Relaxed surfaces of AlCu2ZnPt4 (P4/mmm)

Miller indices refer to the conventional cell with roughly a = 4.0 Å, c = 6.9 Å. A slab's termination, or an adsorbate's site, needn't be the most stable one. Unless it was free, the lattice is the bulk crystal's, which may come from another functional.

A (112) slab (5 Al, 10 Cu, 20 Pt and 5 Zn atoms), relaxed in r2SCAN:
40
Lattice="5.6574 0 0 0 8.9093 0 0 0 22.9997" pbc="T T F"
Cu 0 7.199 7.029
Cu 0 2.717 7.092
Zn 2.829 2.715 7.082
Pt 1.41 0.478 7.214
Pt 4.248 0.478 7.214
Pt 1.394 5 7.2
Pt 4.264 5 7.2
Al 2.829 7.18 7.166
Pt 1.416 3.066 9.329
Pt 4.242 3.066 9.329
Al 0 5.277 9.305
Cu 2.829 5.273 9.32
Pt 1.405 7.47 9.3
Pt 4.252 7.47 9.3
Zn 0 0.83 9.359
Cu 2.829 0.825 9.352
Pt 1.415 1.325 11.534
Pt 4.242 1.325 11.534
Cu 0 3.52 11.5
Al 2.829 3.52 11.5
Pt 1.415 5.716 11.465
Pt 4.242 5.716 11.465
Cu 0 7.975 11.5
Zn 2.829 7.975 11.5
Zn 0 6.211 13.641
Cu 2.829 6.216 13.648
Al 0 1.764 13.695
Cu 2.829 1.768 13.68
Pt 1.416 3.975 13.671
Pt 4.242 3.975 13.671
Pt 1.405 8.48 13.7
Pt 4.252 8.48 13.7
Pt 1.394 2.041 15.8
Pt 4.264 2.041 15.8
Pt 1.41 6.563 15.786
Pt 4.248 6.563 15.786
Al 2.829 8.77 15.834
Cu 0 4.324 15.907
Zn 2.829 4.326 15.917
Cu 0 8.751 15.971

A (113) slab (12 Al, 24 Cu, 48 Pt and 12 Zn atoms), relaxed in r2SCAN:
96
Lattice="5.6574 0 0 0 21.8525 0 0 0 24.9109" pbc="T T F"
Cu 0 2.681 7.241
Zn 2.829 2.74 7.284
Pt 1.384 4.78 7.668
Pt 4.273 4.78 7.668
Cu 0 6.91 7.821
Pt 1.422 15.417 7.754
Pt 4.236 15.417 7.754
Al 2.829 6.861 7.971
Cu 2.829 17.511 8.034
Al 0 17.453 8.193
Pt 1.409 8.896 8.52
Pt 4.248 8.896 8.52
Pt 1.42 19.573 8.565
Pt 4.238 19.573 8.565
Cu 0 11.028 8.794
Zn 2.829 11.033 8.779
Zn 0 21.717 8.837
Cu 2.829 21.726 8.836
Pt 1.409 2.023 9.278
Pt 4.248 2.023 9.278
Pt 1.402 13.119 9.38
Pt 4.256 13.119 9.38
Cu 2.829 4.24 9.745
Al 0 4.259 9.74
Al 2.829 15.275 9.831
Cu 0 15.252 9.865
Pt 1.405 6.449 10.093
Pt 4.252 6.449 10.093
Pt 1.423 17.415 10.371
Pt 4.234 17.415 10.371
Zn 0 8.67 10.66
Cu 2.829 8.667 10.659
Cu 0 19.627 10.744
Zn 2.829 19.632 10.754
Pt 1.416 10.895 11.098
Pt 4.241 10.895 11.098
Pt 1.418 21.821 11.181
Pt 4.24 21.821 11.181
Cu 0 2.137 11.502
Al 2.829 2.129 11.541
Al 0 13.044 11.584
Cu 2.829 13.046 11.585
Pt 1.414 4.287 11.923
Pt 4.243 4.287 11.923
Pt 1.416 15.203 12.042
Pt 4.242 15.203 12.042
Cu 0 6.526 12.32
Zn 2.829 6.517 12.32
Zn 0 17.416 12.591
Cu 2.829 17.406 12.591
Pt 1.413 8.729 12.869
Pt 4.245 8.729 12.869
Pt 1.415 19.645 12.988
Pt 4.243 19.645 12.988
Cu 0 10.886 13.326
Al 2.829 10.888 13.327
Al 0 21.803 13.37
Cu 2.829 21.795 13.409
Pt 1.411 2.111 13.73
Pt 4.246 2.111 13.73
Pt 1.413 13.037 13.813
Pt 4.245 13.037 13.813
Zn 0 4.3 14.157
Cu 2.829 4.305 14.167
Cu 0 15.265 14.252
Zn 2.829 15.262 14.25
Pt 1.406 6.517 14.54
Pt 4.252 6.517 14.54
Pt 1.423 17.483 14.818
Pt 4.234 17.483 14.818
Cu 2.829 8.68 15.046
Al 0 8.657 15.08
Cu 0 19.692 15.166
Al 2.829 19.673 15.17
Pt 1.427 10.813 15.531
Pt 4.23 10.813 15.531
Pt 1.419 0.057 15.633
Pt 4.238 0.057 15.633
Cu 0 2.206 16.075
Zn 2.829 2.215 16.073
Zn 0 12.899 16.132
Cu 2.829 12.904 16.117
Pt 1.409 4.359 16.346
Pt 4.248 4.359 16.346
Pt 1.42 15.036 16.391
Pt 4.238 15.036 16.391
Al 2.829 6.479 16.718
Cu 0 6.421 16.877
Al 0 17.071 16.94
Cu 2.829 17.022 17.09
Pt 1.407 8.515 17.157
Pt 4.25 8.515 17.157
Pt 1.444 19.152 17.243
Pt 4.213 19.152 17.243
Zn 0 21.192 17.627
Cu 2.829 21.251 17.67

A (001) slab (4 Al, 8 Cu, 16 Pt and 4 Zn atoms), relaxed in r2SCAN:
32
Lattice="5.6574 0 0 0 5.6574 0 0 0 27.9849" pbc="T T F"
Cu 0 0 7.334
Zn 2.829 0 7.423
Pt 1.387 1.469 8.886
Pt 4.271 1.469 8.886
Pt 1.387 4.188 8.886
Pt 4.271 4.188 8.886
Al 0 0 10.513
Cu 2.829 0 10.519
Cu 0 2.829 10.593
Al 2.829 2.829 10.569
Pt 1.417 1.402 12.241
Pt 4.24 1.402 12.241
Pt 1.417 4.256 12.241
Pt 4.24 4.256 12.241
Cu 0 0 14.003
Zn 2.829 0 14.01
Zn 0 2.829 13.975
Cu 2.829 2.829 13.982
Pt 1.412 1.427 15.744
Pt 4.246 1.427 15.744
Pt 1.412 4.23 15.744
Pt 4.246 4.23 15.744
Al 0 0 17.416
Cu 2.829 0 17.392
Cu 0 2.829 17.466
Al 2.829 2.829 17.472
Pt 1.442 1.36 19.099
Pt 4.215 1.36 19.099
Pt 1.442 4.298 19.099
Pt 4.215 4.298 19.099
Zn 0 2.829 20.562
Cu 2.829 2.829 20.651

A (111) slab (8 Al, 16 Cu, 32 Pt and 8 Zn atoms), relaxed in r2SCAN:
64
Lattice="5.6574 0 0 0 14.8822 0 0 0 24.6854" pbc="T T F"
Cu 0 3.096 7.253
Zn 2.829 3.086 7.274
Pt 1.405 1.044 7.847
Pt 4.252 1.044 7.847
Pt 1.397 8.35 7.864
Pt 4.261 8.35 7.864
Cu 0 13.829 8.25
Cu 2.829 6.312 8.324
Al 2.829 13.865 8.398
Al 0 6.377 8.516
Pt 1.406 4.311 9.024
Pt 4.252 4.311 9.024
Pt 1.393 11.891 9.132
Pt 4.264 11.891 9.132
Cu 0 9.704 9.548
Zn 2.829 9.714 9.548
Zn 0 2.119 9.785
Cu 2.829 2.109 9.786
Pt 1.425 7.49 10.436
Pt 4.232 7.49 10.436
Pt 1.403 14.747 10.368
Pt 4.255 14.747 10.368
Cu 0 5.344 10.972
Al 2.829 5.347 10.954
Al 0 12.697 11.12
Cu 2.829 12.696 11.143
Pt 1.412 3.271 11.723
Pt 4.245 3.271 11.723
Pt 1.418 10.527 11.652
Pt 4.239 10.527 11.652
Cu 0 1.077 12.24
Zn 2.829 1.07 12.248
Zn 0 8.435 12.437
Cu 2.829 8.428 12.445
Pt 1.416 6.234 12.963
Pt 4.241 6.234 12.963
Pt 1.41 13.86 13.033
Pt 4.247 13.86 13.033
Cu 0 11.691 13.542
Al 2.829 11.691 13.565
Al 0 4.159 13.731
Cu 2.829 4.162 13.713
Pt 1.403 2.015 14.25
Pt 4.254 2.015 14.25
Pt 1.426 9.64 14.317
Pt 4.231 9.64 14.317
Cu 0 7.397 14.899
Zn 2.829 7.387 14.9
Zn 0 14.673 15.138
Cu 2.829 14.684 15.137
Pt 1.435 12.497 15.554
Pt 4.222 12.497 15.554
Pt 1.423 5.194 15.662
Pt 4.235 5.194 15.662
Al 2.829 3.128 16.17
Al 0 10.523 16.287
Cu 0 3.194 16.361
Cu 2.829 10.559 16.435
Pt 1.432 1.156 16.821
Pt 4.226 1.156 16.821
Pt 1.424 8.462 16.839
Pt 4.234 8.462 16.839
Zn 0 6.419 17.412
Cu 2.829 6.409 17.433

A (112) slab (4 Al, 8 Cu, 16 Pt and 4 Zn atoms), relaxed in RPBE:
32
Lattice="5.7352 0 0 0 9.0859 0 0 0 20.9445" pbc="T T F"
Cu 0 7.377 6.994
Cu 0 2.807 7.074
Zn 2.868 2.803 7.059
Pt 1.43 0.51 7.209
Pt 4.305 0.51 7.209
Pt 1.41 5.151 7.241
Pt 4.325 5.151 7.241
Al 2.868 7.357 7.182
Pt 1.416 7.649 9.322
Pt 4.319 7.649 9.322
Zn 0 0.898 9.415
Cu 2.868 0.88 9.392
Pt 1.436 3.175 9.353
Pt 4.299 3.175 9.353
Al 0 5.431 9.405
Cu 2.868 5.423 9.413
Cu 0 3.699 11.531
Al 2.868 3.691 11.54
Zn 2.868 8.224 11.53
Pt 1.452 1.472 11.622
Pt 4.284 1.472 11.622
Pt 1.432 5.946 11.591
Pt 4.304 5.946 11.591
Cu 0 8.242 11.552
Pt 1.457 3.97 13.704
Pt 4.278 3.97 13.704
Pt 1.438 8.612 13.735
Pt 4.297 8.612 13.735
Al 0 1.764 13.762
Zn 0 6.318 13.885
Cu 2.868 6.314 13.871
Cu 2.868 1.744 13.951

A (112) slab with H added as an adsorbate (4 Al, 8 Cu, 1 H, 16 Pt and 4 Zn atoms), relaxed in RPBE with the first 16 atoms held:
33
Lattice="5.7352 0 0 0 9.0859 0 0 0 20.9445" pbc="T T F"
Cu 0 7.377 5.744
Cu 0 2.807 5.824
Zn 2.868 2.803 5.809
Al 2.868 7.357 5.932
Pt 1.43 0.51 5.959
Pt 4.305 0.51 5.959
Pt 1.41 5.151 5.991
Pt 4.325 5.151 5.991
Cu 2.868 0.88 8.142
Pt 1.436 3.175 8.103
Pt 4.299 3.175 8.103
Pt 1.416 7.649 8.072
Pt 4.319 7.649 8.072
Zn 0 0.898 8.165
Al 0 5.431 8.155
Cu 2.868 5.423 8.163
Cu 0 3.662 10.274
Al 2.867 3.658 10.276
Pt 1.434 5.914 10.342
Pt 4.302 5.915 10.342
Cu 0.001 8.205 10.302
Zn 2.868 8.201 10.293
Pt 1.454 1.434 10.379
Pt 4.282 1.434 10.378
Pt 1.46 3.891 12.435
Pt 4.275 3.891 12.434
Al 5.735 1.704 12.52
Pt 1.399 8.526 12.529
Pt 4.337 8.527 12.528
Cu 2.867 6.209 12.637
Cu 2.868 1.662 12.698
Zn 0.001 6.208 12.652
H 2.868 8.078 13.46

A (112) slab with OH added as an adsorbate (4 Al, 8 Cu, 1 H, 1 O, 16 Pt and 4 Zn atoms), relaxed in RPBE with the first 16 atoms held:
34
Lattice="5.7352 0 0 0 9.0859 0 0 0 20.9445" pbc="T T F"
Cu 0 7.377 5.744
Cu 0 2.807 5.824
Zn 2.868 2.803 5.809
Al 2.868 7.357 5.932
Pt 1.43 0.51 5.959
Pt 4.305 0.51 5.959
Pt 1.41 5.151 5.991
Pt 4.325 5.151 5.991
Cu 2.868 0.88 8.142
Pt 1.436 3.175 8.103
Pt 4.299 3.175 8.103
Pt 1.416 7.649 8.072
Pt 4.319 7.649 8.072
Zn 0 0.898 8.165
Al 0 5.431 8.155
Cu 2.868 5.423 8.163
Cu 0 3.7 10.249
Al 2.864 3.673 10.249
Zn 2.869 8.252 10.225
Pt 1.438 5.945 10.341
Pt 4.302 5.953 10.334
Cu 0.004 8.248 10.265
Pt 4.305 1.482 10.434
Pt 1.42 1.488 10.46
Pt 1.466 3.944 12.384
Pt 4.269 3.917 12.376
Pt 1.466 8.469 12.413
Pt 4.288 8.48 12.423
Zn 5.731 6.231 12.629
Cu 2.89 1.648 12.679
Cu 2.882 6.209 12.651
Al 5.721 1.587 12.77
O 0.355 1.906 14.474
H 5.478 2.405 15.036
